Relaxed crystal structures

Sr2Au2O5 (P42/m), relaxed in r2SCAN:
{"group": "P4_2/m", "cell": {"a": 6.969, "c": 5.64}, "sites": [["Sr", "4j", 0.2513, 0.0835, 0], ["Au", "4j", 0.3185, 0.5885, 0], ["O", "8k", 0.2196, 0.4071, 0.2537], ["O", "2e", 0, 0, 0.25]]}

Tl2Sr2O3 (R-3m), relaxed in r2SCAN:
{"group": "R-3m", "cell": {"a": 3.626, "c": 37.166}, "sites": [["O", "3a", 0, 0, 0], ["Sr", "6c", 0, 0, 0.3736], ["O", "6c", 0, 0, 0.2549], ["Tl", "6c", 0, 0, 0.1195]]}

Tl2SrO2 (R-3m), relaxed in r2SCAN:
{"group": "R-3m", "cell": {"a": 3.618, "c": 28.132}, "sites": [["Sr", "3a", 0, 0, 0], ["O", "6c", 0, 0, 0.3839], ["Tl", "6c", 0, 0, 0.2284]]}

Sr3Ca2Au2O8 (Fmmm), relaxed in r2SCAN:
{"group": "Fmmm", "cell": {"a": 11.569, "b": 11.675, "c": 6.345}, "sites": [["Sr", "4a", 0, 0, 0], ["Sr", "8g", 0.2818, 0, 0], ["Ca", "8h", 0, 0.2775, 0], ["Au", "8f", 0.25, 0.25, 0.25], ["O", "32p", 0.1236, 0.1311, 0.2424]]}
